Relaxed structures from a DFT study of interstitial F in a stack of amorphous Al2O3 between Ru(0001) electrodes

They can include metastable forms and reference structures, such as a clean host or a free molecule. Learned potentials proposed many of the starting structures, and made any amorphous part.

A periodic cell (Al56FO84Ru75), relaxed in r2SCAN:
216
Lattice="9.7515 0 0 0.3751 9.7442 0 0.039 -0.5959 27.3026" pbc="T T T"
Ru 3.279 0.41 0.024
Ru 8.512 1.706 0.013
Ru 1.372 2.365 0.038
Ru 3.947 2.965 0.016
Ru 9.288 4.272 0.013
Ru 2.084 5 0.037
Ru 0.27 6.844 0.028
Ru 5.457 8.221 0.035
Ru 5.892 1.036 0.053
Ru 8.113 3.213 2.048
Ru 6.252 5.167 2.03
Ru 7.004 7.766 2.045
Ru 2.485 9.068 2.047
Ru 4.745 -0.037 2.065
Ru 7.383 0.613 2.071
Ru 0.235 1.252 2.058
Ru 2.872 1.924 2.111
Ru 5.485 2.589 2.083
Ru 0.963 3.856 2.122
Ru 3.618 4.504 2.09
Ru 8.878 5.818 2.085
Ru 1.738 6.475 2.072
Ru 4.357 7.1 2.065
Ru 9.631 8.406 2.063
Ru 3.233 0.396 4.207
Ru 5.876 1.067 4.216
Ru 8.499 1.707 4.212
Ru 1.357 2.346 4.236
Ru 3.987 3.003 4.218
Ru 6.622 3.659 4.208
Ru 9.236 4.298 4.229
Ru 2.099 4.95 4.214
Ru 4.756 5.606 4.198
Ru 7.359 6.255 4.211
Ru 9.984 6.906 4.225
Ru 2.856 7.564 4.19
Ru 5.501 8.201 4.198
Ru 8.127 8.851 4.211
Ru 0.988 9.501 4.231
Ru 4.732 -0.024 6.32
Ru 2.831 1.886 6.335
Ru 5.498 2.571 6.332
Ru 3.594 4.538 6.323
Ru 6.24 5.166 6.334
Ru 4.351 7.137 6.318
Ru 7.358 0.632 6.359
Ru 0.223 1.284 6.396
Ru 8.126 3.217 6.381
Ru 0.987 3.859 6.421
Ru 8.861 5.814 6.378
Ru 1.723 6.46 6.361
Ru 6.985 7.747 6.371
Ru 9.621 8.416 6.392
Ru 2.473 9.066 6.388
Ru 3.95 3.035 8.308
Ru 4.724 5.676 8.348
Ru 3.273 0.39 8.433
Ru 5.818 1.039 8.395
Ru 8.468 1.653 8.444
Ru 6.592 3.656 8.387
Ru 2.12 4.96 8.428
Ru 7.383 6.257 8.414
Ru 2.809 7.541 8.392
Ru 5.471 8.234 8.398
Ru 8.121 8.829 8.416
Ru 1.01 9.487 8.422
Ru 1.427 2.324 8.524
Ru 9.251 4.344 8.463
Ru 9.971 6.906 8.458
O 4.792 -0.054 9.925
O 6.356 3.624 10.423
Al 4.603 3.991 10.445
O 8.576 1.247 10.469
F 4.48 5.743 10.496
Al 7.999 7.217 10.832
O 1.572 2.215 10.862
Al 9.637 2.461 11.145
O 9.059 4.174 11.119
O 7.405 8.826 11.249
Al 5.328 -0.075 11.649
Al 7.332 4.448 11.568
O 6.808 6.132 11.712
O 1.986 5.103 11.904
Al 7.975 0.486 11.989
O 4.341 3.571 12.091
Al 0.337 5.205 12.203
O 9.236 6.767 12.153
Al 2.437 1.791 12.334
O 3.994 0.98 12.404
O 6.409 1.16 12.419
O 9.217 1.898 12.791
O 5.058 8.418 12.754
Al 5.539 2.589 13.003
Al 5.802 6.832 13.021
O 7.067 3.599 13.058
Al 3.155 4.606 13.096
O 1.71 0.362 13.187
O 9.083 9.212 13.294
O 4.432 5.881 13.481
O 2.523 2.92 13.695
Al 8.85 7.545 13.743
Al 3.749 9.439 13.653
O 9.582 4.474 13.808
Al 0.102 0.625 14.009
O 7.151 7.19 14.242
Al 8.329 3.198 14.28
O 5.073 3.012 14.628
O 2.45 5.231 14.692
O 0.324 6.971 14.908
O 3.42 8.13 14.901
O 8.667 1.603 15.142
Al 0.771 5.211 15.124
O 3.727 0.718 15.181
Al 3.397 2.505 15.228
Al 3.745 6.353 15.165
O 0.643 -0.199 15.547
O 7.484 3.998 15.711
O 5.379 5.924 15.855
Al 5.647 4.112 15.995
Al 6.727 7.276 16.019
Al 1.26 7.872 16.134
Al 3.917 9.16 16.341
O 1.914 2.303 16.388
Al 7.827 0.676 16.49
O 8.031 8.63 16.46
O 3.927 3.644 16.598
O 0.23 4.759 16.658
O 2.643 6.799 16.728
Al 0.964 0.949 16.844
O 6.316 1.371 16.877
O 5.383 8.337 16.881
Al 8.334 4.629 17.159
O 7.635 6.324 17.351
O 2.202 -0.209 17.586
O 9.17 1.148 17.769
Al 2.694 3.125 17.782
O 0.523 7.983 17.75
O 6.123 3.934 17.866
Al 8.571 7.68 18.134
Al 5.671 2.219 18.182
Al 3.017 6.263 18.337
O 3.934 1.992 18.649
O 4.759 6.357 18.613
Al 5.683 7.874 18.553
O 8.684 3.934 18.827
O 2.587 4.656 18.832
O 1.297 2.573 19.001
Al 1.586 8.759 18.992
O 7.262 8.556 19.053
Al 9.291 2.249 19.207
Al 5.609 4.964 19.193
O 6.608 1.657 19.649
O 2.584 7.42 19.581
O 4.934 8.902 19.743
O 9.071 6.779 19.789
Al 1.7 3.892 20.145
Al 8.526 5.122 20.23
O 6.768 5.842 20.171
O 10.069 9.136 20.155
Al 6.137 -0.005 20.291
Al 3.424 1.473 20.254
O 2.254 0.15 20.448
O 5.016 3.881 20.388
Al 3.604 8.229 20.817
O 9.441 1.806 21.03
Al 6.26 2.878 20.951
Al 8.902 8.058 21.063
O 2.699 2.864 21.164
O 7.792 3.787 21.189
O 0.54 4.741 21.166
O 4.797 0.988 21.312
Al 0.732 0.344 21.548
O 7.277 -0.433 21.587
Al 6.299 6.194 21.843
O 4.887 7.294 21.829
O 7.947 6.774 22.3
O 2.594 8.092 22.314
Al 8.435 2.586 22.354
O 6.497 2.359 22.616
O 9.888 8.782 22.588
Al 2.644 2.709 22.892
O 1.646 1.255 23.011
Al 0.588 4.785 22.952
Al 5.012 0.927 23.074
O 5.955 5.053 23.15
Al 7.943 -0.175 23.337
Al 4.117 7.741 23.418
O 4.204 2.425 23.601
O 9.099 3.75 23.568
O 2.13 4.222 23.593
Al 1.44 7.761 23.637
O 8.664 1.38 23.705
O 0.393 6.332 23.734
O 3.776 -0.232 23.763
Al 5.65 3.437 23.881
O 6.282 0.204 23.966
Al 8.453 6.695 24.012
O 2.945 6.753 24.354
O 5.595 7.423 24.422
Al 2.256 0.391 24.456
O 8.26 8.298 24.675
Al 5.919 5.776 24.881
Al 8.54 2.673 24.995
Al 2.863 5.119 25.032
O 1.491 8.93 24.967
O 4.607 4.601 25.115
O 6.793 3.043 25.158
O 7.638 5.704 25.166
Al 6.535 8.74 25.207
O 2.756 1.359 25.822
Ru 1.049 8.87 27.217
Ru 6.663 3.031 27.269
Ru 4.752 4.953 27.297
Ru 7.473 5.678 27.289
Ru 2.923 6.965 27.299
Ru 8.2 8.287 27.285

A periodic cell (Al56FO84Ru75), relaxed in r2SCAN:
216
Lattice="9.7515 0 0 0.3751 9.7442 0 0.039 -0.5959 27.3026" pbc="T T T"
Ru 3.311 0.413 0.032
Ru 8.546 1.704 0.016
Ru 1.406 2.363 0.046
Ru 3.982 2.962 0.023
Ru 9.323 4.267 0.017
Ru 2.117 4.998 0.049
Ru 4.746 5.546 -0.002
Ru 0.306 6.841 0.032
Ru 2.919 7.558 -0.001
Ru 5.491 8.219 0.042
Ru 5.925 1.034 0.064
Ru 6.29 5.167 2.032
Ru 7.04 7.761 2.049
Ru 4.779 -0.043 2.073
Ru 7.419 0.608 2.076
Ru 0.275 1.249 2.064
Ru 2.908 1.921 2.119
Ru 5.525 2.586 2.086
Ru 8.148 3.21 2.051
Ru 1.002 3.852 2.134
Ru 3.654 4.502 2.094
Ru 8.913 5.813 2.085
Ru 1.777 6.476 2.078
Ru 4.395 7.094 2.071
Ru 9.666 8.403 2.066
Ru 2.522 9.068 2.053
Ru 3.27 0.401 4.218
Ru 5.912 1.063 4.219
Ru 8.536 1.703 4.213
Ru 1.409 2.337 4.248
Ru 4.031 3.004 4.222
Ru 6.658 3.657 4.21
Ru 9.267 4.299 4.231
Ru 2.154 4.947 4.221
Ru 4.792 5.603 4.212
Ru 7.398 6.247 4.223
Ru 10.013 6.902 4.224
Ru 2.909 7.563 4.2
Ru 5.533 8.192 4.209
Ru 8.166 8.846 4.214
Ru 1.029 9.495 4.232
Ru 4.769 -0.032 6.318
Ru 5.547 2.568 6.345
Ru 1.758 6.474 6.329
Ru 7.397 0.629 6.361
Ru 0.264 1.265 6.386
Ru 2.903 1.907 6.399
Ru 8.156 3.213 6.382
Ru 1.013 3.864 6.388
Ru 3.651 4.524 6.359
Ru 6.266 5.156 6.358
Ru 8.902 5.81 6.381
Ru 4.394 7.107 6.359
Ru 7.023 7.743 6.382
Ru 9.654 8.406 6.389
Ru 2.513 9.066 6.398
Ru 3.278 0.386 8.44
Ru 5.851 1.024 8.397
Ru 8.532 1.639 8.435
Ru 4.027 3.031 8.396
Ru 6.625 3.637 8.411
Ru 2.147 4.954 8.402
Ru 4.761 5.645 8.429
Ru 7.42 6.249 8.42
Ru 2.857 7.515 8.402
Ru 5.506 8.221 8.401
Ru 8.155 8.817 8.421
Ru 1.052 9.488 8.427
Ru 1.431 2.332 8.463
Ru 9.294 4.329 8.464
Ru 10.013 6.885 8.457
O 4.764 -0.025 9.909
O 6.291 3.383 10.301
O 8.679 1.118 10.459
Al 2.697 4.007 10.678
F 4.192 6.343 10.717
Al 7.909 7.175 10.855
O 1.598 2.459 11.001
Al 9.573 2.458 11.124
O 8.958 4.151 11.115
O 7.338 8.795 11.233
Al 7.153 4.366 11.415
Al 5.299 -0.087 11.616
O 6.645 6.064 11.564
O 3.983 3.56 11.879
Al 7.937 0.443 11.964
O 1.866 4.964 11.989
Al 5.073 6.669 12.187
O 9.137 6.734 12.15
O 6.369 1.155 12.347
Al 9.917 5.166 12.251
Al 2.396 1.753 12.424
O 4.002 1.044 12.462
O 4.83 8.383 12.539
O 9.169 1.905 12.77
Al 5.336 2.586 12.762
O 6.918 3.566 12.947
O 1.669 0.298 13.129
O 9.081 9.194 13.245
Al 3.093 4.445 13.291
O 4.194 5.859 13.41
Al 3.703 9.395 13.632
O 2.34 2.83 13.791
O 9.496 4.446 13.828
Al 8.784 7.541 13.765
Al 9.799 0.62 13.996
Al 8.2 3.167 14.198
O 7.203 7.219 14.322
O 4.811 3.19 14.387
O 2.392 5.122 14.836
O 0.359 6.965 14.86
O 3.383 8.118 14.869
O 8.598 1.588 15.1
Al 3.684 6.358 15.134
O 3.703 0.683 15.164
Al 0.665 5.19 15.17
Al 3.347 2.441 15.255
O 0.637 -0.175 15.53
O 7.364 3.959 15.621
O 5.271 5.888 15.815
Al 5.577 4.114 15.854
Al 6.676 7.265 15.965
Al 1.219 7.88 16.12
Al 3.88 9.124 16.338
O 1.901 2.318 16.426
Al 7.791 0.694 16.489
O 8.03 8.665 16.523
O 4.062 3.426 16.653
O 9.771 4.78 16.662
O 2.629 6.842 16.729
O 6.279 1.417 16.83
Al 0.938 0.956 16.851
O 5.357 8.329 16.865
Al 8.119 4.588 17.175
O 7.513 6.352 17.376
O 2.178 -0.2 17.587
O 0.506 7.979 17.741
O 9.148 1.187 17.752
Al 2.724 3.066 17.824
O 6.228 3.988 17.846
Al 5.634 2.28 18.132
Al 8.536 7.695 18.098
Al 3.015 6.273 18.329
Al 5.701 7.871 18.534
O 4.75 6.364 18.607
O 3.931 1.963 18.692
O 2.588 4.644 18.782
O 8.67 3.935 18.851
O 1.301 2.564 19.021
Al 1.567 8.743 18.985
O 7.262 8.568 19.074
Al 9.285 2.266 19.205
Al 5.648 5 19.17
O 6.587 1.679 19.618
O 2.572 7.415 19.586
O 4.929 8.892 19.729
O 9.077 6.795 19.781
Al 1.713 3.902 20.135
O 10.062 9.167 20.139
Al 8.542 5.141 20.223
O 6.778 5.871 20.176
Al 6.127 0.014 20.276
Al 3.422 1.459 20.286
O 5.033 3.895 20.332
O 2.253 0.144 20.477
Al 3.608 8.226 20.817
Al 6.28 2.904 20.92
O 9.432 1.827 21.034
Al 8.888 8.085 21.035
O 2.716 2.883 21.166
O 7.796 3.828 21.212
O 0.563 4.758 21.162
O 4.796 0.97 21.322
Al 0.721 0.366 21.54
O 7.278 -0.403 21.581
Al 6.312 6.211 21.844
O 4.902 7.307 21.842
O 7.951 6.801 22.306
O 2.609 8.068 22.325
Al 8.435 2.609 22.356
O 6.495 2.374 22.593
O 9.897 8.804 22.578
Al 2.654 2.727 22.894
Al 0.605 4.803 22.946
O 1.654 1.275 23.017
Al 5.018 0.931 23.074
O 5.961 5.066 23.15
Al 7.949 -0.158 23.325
Al 4.125 7.747 23.429
O 4.213 2.434 23.604
O 9.119 3.766 23.57
O 2.147 4.242 23.596
Al 1.446 7.779 23.639
O 8.665 1.399 23.706
O 0.406 6.347 23.735
O 3.782 -0.225 23.77
Al 5.663 3.443 23.87
O 6.291 0.22 23.969
Al 8.467 6.713 24.009
O 2.958 6.773 24.393
O 5.603 7.434 24.448
Al 2.266 0.407 24.458
O 8.276 8.317 24.674
Al 5.938 5.78 24.874
Al 8.556 2.692 24.992
Al 2.879 5.128 25.038
O 1.498 8.948 24.972
O 4.625 4.611 25.123
O 6.809 3.059 25.151
O 7.655 5.721 25.167
Al 6.557 8.755 25.209
O 2.784 1.36 25.832
Ru 1.081 8.871 27.22
Ru 6.696 3.029 27.268
Ru 7.507 5.676 27.291
Ru 8.23 8.286 27.289

A periodic cell (Al56FO84Ru75), relaxed in r2SCAN:
216
Lattice="9.7515 0 0 0.3751 9.7442 0 0.039 -0.5959 27.3026" pbc="T T T"
Ru 3.353 0.403 0.034
Ru 8.589 1.694 0.015
Ru 1.449 2.351 0.045
Ru 4.024 2.95 0.026
Ru 9.364 4.256 0.013
Ru 4.789 5.544 -0.001
Ru 0.35 6.832 0.033
Ru 2.963 7.548 0.002
Ru 5.538 8.204 0.047
Ru 5.968 1.023 0.065
Ru 2.158 4.988 0.056
Ru 8.195 3.199 2.049
Ru 6.335 5.159 2.033
Ru 7.464 0.599 2.078
Ru 0.32 1.24 2.065
Ru 2.953 1.912 2.119
Ru 5.568 2.574 2.084
Ru 1.047 3.84 2.135
Ru 3.698 4.489 2.1
Ru 8.955 5.801 2.083
Ru 1.826 6.463 2.079
Ru 4.439 7.084 2.077
Ru 7.082 7.749 2.054
Ru 9.708 8.395 2.065
Ru 2.568 9.057 2.055
Ru 5.2 9.69 2.078
Ru 3.32 0.391 4.22
Ru 5.961 1.05 4.219
Ru 8.587 1.691 4.214
Ru 1.457 2.324 4.246
Ru 4.083 2.987 4.225
Ru 6.706 3.641 4.206
Ru 9.315 4.29 4.228
Ru 2.203 4.935 4.23
Ru 4.837 5.595 4.211
Ru 7.453 6.237 4.226
Ru 0.309 6.887 4.224
Ru 2.959 7.55 4.206
Ru 5.578 8.177 4.213
Ru 8.216 8.835 4.216
Ru 1.077 9.485 4.23
Ru 4.822 -0.049 6.322
Ru 5.603 2.55 6.346
Ru 6.324 5.143 6.34
Ru 1.816 6.453 6.329
Ru 7.449 0.617 6.361
Ru 0.319 1.251 6.405
Ru 2.949 1.901 6.397
Ru 8.213 3.202 6.385
Ru 1.059 3.847 6.392
Ru 3.703 4.508 6.358
Ru 8.96 5.791 6.397
Ru 4.45 7.086 6.395
Ru 7.07 7.736 6.391
Ru 9.7 8.4 6.372
Ru 2.575 9.061 6.369
Ru 3.352 0.38 8.422
Ru 5.901 0.994 8.405
Ru 8.585 1.63 8.447
Ru 4.091 3.011 8.4
Ru 6.67 3.631 8.402
Ru 2.228 4.926 8.414
Ru 4.835 5.609 8.413
Ru 7.459 6.241 8.433
Ru 0.327 6.868 8.441
Ru 2.905 7.504 8.408
Ru 5.556 8.191 8.441
Ru 8.189 8.813 8.411
Ru 1.115 9.454 8.415
Ru 1.473 2.329 8.461
Ru 9.344 4.302 8.47
O 4.767 -0.056 9.945
F 1.547 8.041 10.109
O 6.225 3.42 10.289
O 8.627 1.122 10.485
Al 2.674 4.005 10.673
Al 7.797 7.198 10.818
O 1.556 2.495 11.043
Al 9.524 2.48 11.112
O 8.915 4.179 11.107
O 7.275 8.793 11.346
Al 7.093 4.426 11.376
O 6.56 6.116 11.645
Al 5.242 -0.07 11.669
O 3.977 3.635 11.895
Al 7.872 0.476 11.98
O 1.851 5.036 11.953
O 9.059 6.76 12.148
Al 9.888 5.208 12.211
O 3.914 1.049 12.449
O 6.309 1.208 12.356
Al 2.333 1.796 12.469
O 9.113 1.946 12.782
Al 5.313 2.652 12.765
O 4.924 8.444 12.787
O 6.88 3.64 12.928
Al 5.676 6.838 13.022
O 1.607 0.36 13.206
Al 3.088 4.572 13.245
O 8.993 9.236 13.3
O 4.264 5.936 13.482
Al 8.737 7.571 13.736
Al 3.649 9.443 13.683
O 2.349 2.928 13.793
O 9.454 4.491 13.798
Al 9.727 0.664 14.026
Al 8.159 3.202 14.165
O 7.035 7.199 14.223
O 4.84 3.177 14.428
O 2.321 5.243 14.751
O 9.989 6.998 14.89
O 3.245 8.168 14.951
O 8.526 1.632 15.105
Al 0.612 5.22 15.143
O 3.678 0.727 15.185
Al 3.322 2.498 15.25
Al 3.615 6.392 15.202
O 0.542 -0.141 15.559
O 7.338 4.016 15.599
O 5.26 5.945 15.828
Al 5.548 4.136 15.886
Al 6.635 7.3 16.006
Al 1.212 7.91 16.097
O 1.867 2.315 16.421
O 7.94 8.646 16.422
Al 3.841 9.199 16.377
Al 7.734 0.697 16.466
O 3.949 3.562 16.623
O 9.772 4.754 16.643
O 6.224 1.414 16.842
O 2.563 6.795 16.758
Al 0.879 0.982 16.873
O 5.296 8.348 16.878
Al 8.121 4.585 17.155
O 7.511 6.347 17.343
O 2.126 -0.188 17.595
O 0.454 8.003 17.716
O 9.074 1.182 17.753
Al 2.674 3.09 17.814
O 6.177 3.987 17.81
Al 8.51 7.672 18.108
Al 5.636 2.276 18.172
Al 2.977 6.252 18.354
Al 5.64 7.882 18.548
O 4.721 6.357 18.611
O 3.905 1.966 18.651
O 8.626 3.941 18.839
O 2.543 4.635 18.818
O 1.241 2.553 19.002
O 7.221 8.571 19.021
Al 1.525 8.736 18.974
Al 9.214 2.257 19.215
Al 5.628 4.988 19.165
O 6.626 1.668 19.611
O 2.546 7.426 19.578
O 4.904 8.916 19.74
O 9.041 6.796 19.769
Al 1.656 3.87 20.143
O 10.048 9.162 20.145
Al 8.511 5.134 20.234
O 6.748 5.857 20.179
Al 6.132 0.007 20.268
Al 3.421 1.464 20.268
O 5.025 3.83 20.276
O 2.249 0.154 20.489
Al 3.576 8.233 20.819
Al 6.256 2.868 20.939
O 9.414 1.822 21.037
Al 8.898 8.067 21.062
O 2.693 2.872 21.155
O 7.772 3.806 21.203
O 0.525 4.753 21.162
O 4.826 1.021 21.293
O 7.266 -0.43 21.571
Al 0.715 0.37 21.55
O 4.881 7.301 21.811
Al 6.3 6.217 21.856
O 7.962 6.778 22.291
O 2.59 8.055 22.318
Al 8.422 2.606 22.367
O 6.496 2.365 22.613
O 9.89 8.798 22.578
Al 2.648 2.723 22.89
O 1.645 1.275 23.019
Al 0.596 4.796 22.952
Al 5.029 0.937 23.065
O 5.954 5.059 23.143
Al 7.945 -0.165 23.333
Al 4.124 7.741 23.41
O 4.211 2.434 23.587
O 9.112 3.759 23.572
O 2.145 4.241 23.586
O 3.779 -0.225 23.722
O 8.665 1.389 23.704
O 0.404 6.342 23.735
Al 1.449 7.768 23.651
Al 5.658 3.447 23.891
O 6.287 0.209 23.968
Al 8.463 6.7 24.009
O 2.967 6.763 24.381
O 5.625 7.431 24.38
Al 2.277 0.404 24.455
O 8.277 8.305 24.664
Al 5.929 5.792 24.89
Al 8.56 2.677 25.004
Al 2.884 5.122 25.04
O 1.512 8.945 24.967
O 4.629 4.597 25.115
O 6.813 3.043 25.155
O 7.65 5.705 25.158
Al 6.553 8.735 25.208
O 2.82 1.347 25.823
Ru 1.121 8.859 27.226
Ru 6.733 3.02 27.272
Ru 7.542 5.667 27.292
Ru 8.268 8.277 27.291
